Relaxed structures from a DFT study of CH3CH adsorbed on Si-terminated NiSi2(111)

They can include metastable forms and reference structures, such as a clean host or a free molecule. Learned potentials proposed many of the starting structures, and made any amorphous part.

A slab (C2H4Ni36Si72), relaxed in rev-vdW-DF2 with the first 54 atoms held:
114
Lattice="11.5344 0 0 -5.7672 9.9891 0 0 0 27.5" pbc="T T F"
Si 0 2.22 6
Si 3.845 2.22 6
Si 7.69 2.22 6
Si -1.922 5.55 6
Si 1.922 5.55 6
Si 5.767 5.55 6
Si -3.845 8.879 6
Si 0 8.879 6
Si 3.845 8.879 6
Ni 1.922 1.11 6.785
Ni 5.767 1.11 6.785
Ni 9.612 1.11 6.785
Ni 0 4.44 6.785
Ni 3.845 4.44 6.785
Ni 7.69 4.44 6.785
Ni -1.922 7.769 6.785
Ni 1.922 7.769 6.785
Ni 5.767 7.769 6.785
Si 0 0 7.57
Si 3.845 0 7.57
Si 7.69 0 7.57
Si -1.922 3.33 7.57
Si 1.922 3.33 7.57
Si 5.767 3.33 7.57
Si -3.845 6.659 7.57
Si 0 6.659 7.57
Si 3.845 6.659 7.57
Si 1.922 1.11 9.139
Si 5.767 1.11 9.139
Si 9.612 1.11 9.139
Si 0 4.44 9.139
Si 3.845 4.44 9.139
Si 7.69 4.44 9.139
Si -1.922 7.769 9.139
Si 1.922 7.769 9.139
Si 5.767 7.769 9.139
Ni 0 0 9.924
Ni 3.845 0 9.924
Ni 7.69 0 9.924
Ni -1.922 3.33 9.924
Ni 1.922 3.33 9.924
Ni 5.767 3.33 9.924
Ni -3.845 6.659 9.924
Ni 0 6.659 9.924
Ni 3.845 6.659 9.924
Si 0 2.22 10.709
Si 3.845 2.22 10.709
Si 7.69 2.22 10.709
Si -1.922 5.55 10.709
Si 1.922 5.55 10.709
Si 5.767 5.55 10.709
Si -3.845 8.879 10.709
Si 0 8.879 10.709
Si 3.845 8.879 10.709
Si -1.894 3.316 12.275
Si 1.954 3.315 12.267
Si 5.805 3.314 12.277
Si -3.811 6.638 12.274
Si 0.024 6.644 12.274
Si 3.885 6.643 12.275
Si -5.736 9.971 12.27
Si -1.888 9.971 12.266
Si 1.959 9.979 12.277
Ni 3.873 2.197 13.044
Ni 0.036 2.203 13.053
Ni 7.727 2.212 13.082
Ni -1.897 5.528 13.082
Ni 1.955 5.538 13.05
Ni 5.813 5.528 13.078
Ni -3.807 8.862 13.053
Ni 0.037 8.867 13.061
Ni 3.882 8.86 13.068
Si 1.954 1.086 13.842
Si 5.803 1.096 13.846
Si 0.041 4.422 13.841
Si 3.877 4.421 13.823
Si -1.884 7.755 13.848
Si 9.651 1.094 13.853
Si 7.731 4.42 13.931
Si 5.811 7.749 13.858
Si 1.959 7.753 13.853
Si 0.056 2.198 15.424
Si 3.844 2.161 15.408
Si 1.992 5.532 15.428
Si -3.788 8.848 15.429
Si 0.069 8.873 15.442
Si 7.742 2.21 15.472
Si -1.876 5.528 15.465
Si 5.835 5.513 15.455
Si 3.904 8.846 15.45
Ni 5.809 1.109 16.149
Ni 0.074 4.424 16.139
Ni 3.9 4.393 16.11
Ni -1.85 7.763 16.149
Ni 1.946 1.065 16.156
Ni 9.668 1.086 16.153
Ni 5.83 7.728 16.164
Ni 1.987 7.75 16.16
Ni 7.766 4.428 16.298
Si -1.801 3.294 16.887
Si 1.995 3.301 16.881
Si 5.748 3.275 16.931
Si 0.068 6.642 16.868
Si 3.895 6.611 16.912
Si -3.761 6.681 16.924
Si -5.725 9.951 16.868
Si -1.868 9.987 16.89
Si 1.964 9.972 16.911
C 6.8 4.052 18.205
H 6.37 5.003 18.559
H 7.892 2.314 18.954
C 7.531 3.299 19.29
H 8.396 3.863 19.675
H 6.85 3.124 20.142

A slab (C2H4Ni36Si72), relaxed in rev-vdW-DF2 with the first 54 atoms held:
114
Lattice="11.5344 0 0 -5.7672 9.9891 0 0 0 27.5" pbc="T T F"
Si 0 2.22 6
Si 3.845 2.22 6
Si 7.69 2.22 6
Si -1.922 5.55 6
Si 1.922 5.55 6
Si 5.767 5.55 6
Si -3.845 8.879 6
Si 0 8.879 6
Si 3.845 8.879 6
Ni 1.922 1.11 6.785
Ni 5.767 1.11 6.785
Ni 9.612 1.11 6.785
Ni 0 4.44 6.785
Ni 3.845 4.44 6.785
Ni 7.69 4.44 6.785
Ni -1.922 7.769 6.785
Ni 1.922 7.769 6.785
Ni 5.767 7.769 6.785
Si 0 0 7.57
Si 3.845 0 7.57
Si 7.69 0 7.57
Si -1.922 3.33 7.57
Si 1.922 3.33 7.57
Si 5.767 3.33 7.57
Si -3.845 6.659 7.57
Si 0 6.659 7.57
Si 3.845 6.659 7.57
Si 1.922 1.11 9.139
Si 5.767 1.11 9.139
Si 9.612 1.11 9.139
Si 0 4.44 9.139
Si 3.845 4.44 9.139
Si 7.69 4.44 9.139
Si -1.922 7.769 9.139
Si 1.922 7.769 9.139
Si 5.767 7.769 9.139
Ni 0 0 9.924
Ni 3.845 0 9.924
Ni 7.69 0 9.924
Ni -1.922 3.33 9.924
Ni 1.922 3.33 9.924
Ni 5.767 3.33 9.924
Ni -3.845 6.659 9.924
Ni 0 6.659 9.924
Ni 3.845 6.659 9.924
Si 0 2.22 10.709
Si 3.845 2.22 10.709
Si 7.69 2.22 10.709
Si -1.922 5.55 10.709
Si 1.922 5.55 10.709
Si 5.767 5.55 10.709
Si -3.845 8.879 10.709
Si 0 8.879 10.709
Si 3.845 8.879 10.709
Si -1.889 3.304 12.276
Si 1.95 3.303 12.277
Si 5.803 3.303 12.275
Si -3.816 6.639 12.267
Si 0.034 6.639 12.266
Si 3.871 6.647 12.275
Si -5.74 9.972 12.274
Si -1.89 9.971 12.27
Si 1.96 9.971 12.274
Ni -1.888 5.537 13.044
Ni 0.026 2.192 13.082
Ni 3.881 2.197 13.068
Ni 7.733 2.191 13.079
Ni 1.953 5.524 13.06
Ni 5.795 5.527 13.05
Ni -3.811 8.856 13.054
Ni 0.035 8.855 13.053
Ni 3.878 8.868 13.083
Si 0.032 4.416 13.845
Si 7.723 4.421 13.823
Si 1.956 7.743 13.848
Si 5.804 7.743 13.841
Si -1.885 7.755 13.842
Si 1.957 1.084 13.853
Si 5.809 1.083 13.859
Si 9.651 1.084 13.932
Si 3.878 4.417 13.853
Si 1.964 5.494 15.441
Si 5.819 5.497 15.428
Si -1.87 5.58 15.407
Si -3.796 8.842 15.424
Si 0.058 8.846 15.429
Si 0.037 2.18 15.471
Si 3.906 2.185 15.45
Si 7.759 2.179 15.457
Si 3.889 8.851 15.466
Ni 0.025 4.405 16.147
Ni 7.761 4.415 16.111
Ni 1.967 7.711 16.149
Ni 5.82 7.713 16.139
Ni 1.973 1.074 16.153
Ni 5.837 1.077 16.164
Ni 3.896 4.394 16.16
Ni -1.87 7.772 16.157
Ni 9.665 1.05 16.301
Si 1.96 3.303 16.911
Si 5.837 3.311 16.912
Si -1.881 3.375 16.93
Si -3.781 6.611 16.881
Si 0.031 6.613 16.89
Si 3.896 6.609 16.868
Si -5.673 9.902 16.887
Si 1.949 9.907 16.924
Si -1.866 9.972 16.868
C 9.518 2.078 18.207
H 8.482 1.972 18.566
H 0.039 2.005 18.949
C -0.994 1.827 19.29
H 10.485 0.797 19.678
H -1.18 2.507 20.14
